Relaxed structures: P63/mmc Co(0001) on R-3 MgPSe3(0001)

7 cells of Co(0001) on 1 of MgPSe3(0001), with [1-540] along [1-210]; the film is strained by −2.0% and −2.0% in the plane and +2.2% along its normal. The learned potential PET-MAD placed the film on the substrate, for up to three pairs of terminations. DFT then relaxed up to 6 Å on each side of the interface, with the rest of the substrate held and the rest of the film rigid, and the same atoms of each slab alone.

The interface (Co42Mg6P6Se18), relaxed in r2SCAN+rVV10:
72
Lattice="6.3918 0 0 -3.1959 5.5354 0 0 0 43.2" pbc="T T F"
Se 4.251 0.018 7.173
Se 1.085 1.837 7.173
Se 4.244 3.675 7.173
P 3.195 1.844 7.775
Mg 6.388 0.001 8.897
Mg -0.004 3.691 8.88
P 3.195 1.847 9.989
Se 2.148 0.017 10.594
Se 5.304 1.856 10.597
Se 2.131 3.669 10.594
Se 1.035 1.837 13.881
Se -2.122 3.72 13.881
Se 1.087 5.513 13.881
P 0 0 14.485
Mg 3.196 1.845 15.568
Mg 0 3.69 15.618
P 0 0 16.701
Se 2.109 0.022 17.305
Se 5.318 1.815 17.305
Se 2.161 3.698 17.305
Se 1.05 1.928 20.498
Se -2.027 3.661 20.5
Se 1.014 5.46 20.502
P 0.013 3.683 21.419
Mg -3.18 5.528 21.92
Mg 3.206 1.839 21.98
Se 1.931 0.343 23.865
Se 5.139 1.462 23.862
Se 2.556 3.699 23.869
P 0.006 3.655 24.19
Co 3.201 1.813 25.893
Co 5.025 0.242 25.978
Co 0.93 1.025 25.986
Co -0.918 2.593 25.975
Co 1.39 3.394 25.965
Co 3.654 4.177 25.992
Co -0.458 4.992 25.961
Co 3.666 0.506 27.918
Co 1.839 2.069 27.923
Co 4.105 2.869 27.93
Co 0.008 3.66 27.927
Co -0.443 1.283 27.952
Co 2.289 4.457 27.951
Co -1.823 5.238 27.951
Co 5.024 0.23 30.01
Co 0.917 1.025 30.01
Co 3.2 1.812 30.006
Co -0.909 2.606 30.007
Co 1.374 3.394 30.006
Co 3.659 4.184 30.011
Co -0.451 4.976 30.006
Co 3.658 0.495 31.997
Co -0.451 1.286 31.997
Co 1.832 2.076 31.997
Co 4.115 2.867 31.997
Co 0.005 3.658 31.997
Co 2.288 4.449 31.997
Co -1.821 5.239 31.997
Co 5.028 0.231 34.043
Co 0.919 1.022 34.043
Co 3.201 1.813 34.043
Co -0.908 2.603 34.043
Co 1.375 3.394 34.043
Co 3.658 4.185 34.043
Co -0.451 4.976 34.043
Co 3.658 0.495 36.089
Co -0.451 1.286 36.089
Co 1.832 2.076 36.089
Co 4.115 2.867 36.089
Co 0.005 3.658 36.089
Co 2.288 4.449 36.089
Co -1.821 5.239 36.089

The strained slab of P63/mmc Co(0001) alone (Co42), relaxed in r2SCAN+rVV10:
42
Lattice="6.3918 0 0 -3.1959 5.5354 0 0 0 24" pbc="T T F"
Co 5.034 0.232 6.993
Co 0.925 1.023 6.993
Co 3.208 1.814 6.993
Co -0.901 2.605 6.993
Co 1.382 3.395 6.993
Co 3.665 4.186 6.993
Co -0.445 4.977 6.993
Co 3.668 0.499 8.945
Co -0.441 1.29 8.945
Co 1.841 2.08 8.945
Co 4.124 2.871 8.945
Co 0.015 3.662 8.945
Co 2.298 4.453 8.945
Co -1.811 5.244 8.945
Co 5.029 0.229 11.03
Co 0.92 1.02 11.03
Co 3.203 1.811 11.03
Co -0.906 2.602 11.03
Co 1.377 3.392 11.03
Co 3.66 4.183 11.03
Co -0.449 4.974 11.03
Co 3.662 0.494 13.023
Co -0.447 1.284 13.023
Co 1.835 2.075 13.023
Co 4.118 2.866 13.023
Co 0.009 3.657 13.023
Co 2.292 4.447 13.023
Co -1.817 5.238 13.023
Co 5.031 0.23 15.069
Co 0.922 1.021 15.069
Co 3.205 1.812 15.069
Co -0.904 2.602 15.069
Co 1.379 3.393 15.069
Co 3.662 4.184 15.069
Co -0.447 4.975 15.069
Co 3.662 0.494 17.116
Co -0.447 1.284 17.116
Co 1.835 2.075 17.116
Co 4.118 2.866 17.116
Co 0.009 3.657 17.116
Co 2.292 4.447 17.116
Co -1.817 5.238 17.116
